Relaxed crystal structures

BaBe3O4 (P-62c), relaxed in HSE06:
{"group": "P-62c", "cell": {"a": 4.641, "c": 9.197}, "sites": [["Ba", "2c", "1/3", "2/3", 0.25], ["Be", "2a", 0, 0, 0], ["Be", "4f", "1/3", "2/3", 0.571], ["O", "2d", "2/3", "1/3", 0.25], ["O", "6g", 0.3329, 0, 0]]}

BaSrY4O8 (Pmc21), relaxed in HSE06:
{"group": "Pmc2_1", "cell": {"a": 3.422, "b": 12.019, "c": 10.242}, "sites": [["Ba", "2a", 0, 0.1003, 0], ["Sr", "2b", 0.5, 0.3982, 0.4921], ["Y", "2a", 0, 0.1423, 0.6715], ["Y", "2a", 0, 0.3625, 0.169], ["Y", "2b", 0.5, 0.1437, 0.3255], ["Y", "2b", 0.5, 0.3661, 0.8191], ["O", "2a", 0, 0.0339, 0.2655], ["O", "2a", 0, 0.2732, 0.3689], ["O", "2a", 0, 0.3298, 0.6691], ["O", "2a", 0, 0.4222, 0.9561], ["O", "2b", 0.5, 0.0897, 0.5372], ["O", "2b", 0.5, 0.1795, 0.8165], ["O", "2b", 0.5, 0.2339, 0.1292], ["O", "2b", 0.5, 0.466, 0.2302]]}
